Orthorhombic La2PdSi3 from first principles

The starting structure is a guess, made by putting other elements into another crystal's structure, and relaxing or resizing it with learned potentials.

How was it computed?
r2SCAN: meta-GGA DFT (our DFT code), gave the structure
HSE06: hybrid DFT (our DFT code), relaxed for itself
PBEsol: plane-wave DFT (our DFT code), relaxed for itself
PET-MAD-S 1.6: machine-learned potential, relaxed for itself

Computing times, on virtual CPUs of a shared Intel Xeon server
Method | k-points | One run
r2SCAN (our DFT code) | 10×9×6 | 2.6 min on 2 CPUs
PBEsol (our DFT code) | 10×9×6 | 3.3 min on 1 CPU
r2SCAN+SOC (our DFT code) | 10×9×6 | 6.7 min on 2 CPUs
TASK (VASP) | 10×9×6 | not given
HSE06 (our DFT code) | 8×7×5 | 2.4 min on 6 CPUs
PET-MAD-S 1.6 | n/a | under 1 s on 1 CPU
One run is the wall time to compute the 6-atom cell from scratch, at fixed geometry with those k-points, plus any analysis of its bands, orbitals and charges, which differs between methods.

HSE06 tends to make a metal's bands too wide and its moments too large, so a GGA is often nearer to measurement. The density of states is a broadened average over interpolated bands, and can be 20% or more from the value at the Fermi level itself.

Where are the atoms?
The crystal is orthorhombic (Pmm2). Its primitive cell in POSCAR format:
La2PdSi3
1.0
-4.2121 0 0
0 -4.3525 0
0 0 7.2124
Si Pd La
3 1 2
Direct
0 0.5 0.3318
0.5 0.5 0.1611
0.5 0.5 0.8304
0 0.5 0.665
0 0 0.0025
0.5 0 0.4953

What is known of its stability?
At 0 K, r2SCAN finds no imaginary vibration at the zone centre.

What does the calculation predict?
Formation energy (eV/atom): r2SCAN gives −0.940, HSE06 gives −0.993, PBEsol gives −0.917, PET-MAD-S 1.6 gives −0.945
Volume per atom (Å³): r2SCAN gives 22.04, HSE06 gives 21.80, PBEsol gives 21.27, PET-MAD-S 1.6 gives 22.04
Bulk modulus (GPa): HSE06 gives 95, PBEsol gives 97, PET-MAD-S 1.6 gives 75
Density of states at E_F (states/eV per atom): r2SCAN gives 0.37, HSE06 gives 0.26, PBEsol gives 0.42
Shear modulus (GPa): HSE06 gives 57, PBEsol gives 53, PET-MAD-S 1.6 gives 39
Debye temperature from elasticity (K): HSE06 gives 365, PBEsol gives 353, PET-MAD-S 1.6 gives 304

It has no band gap in r2SCAN. It has none in HSE06 either.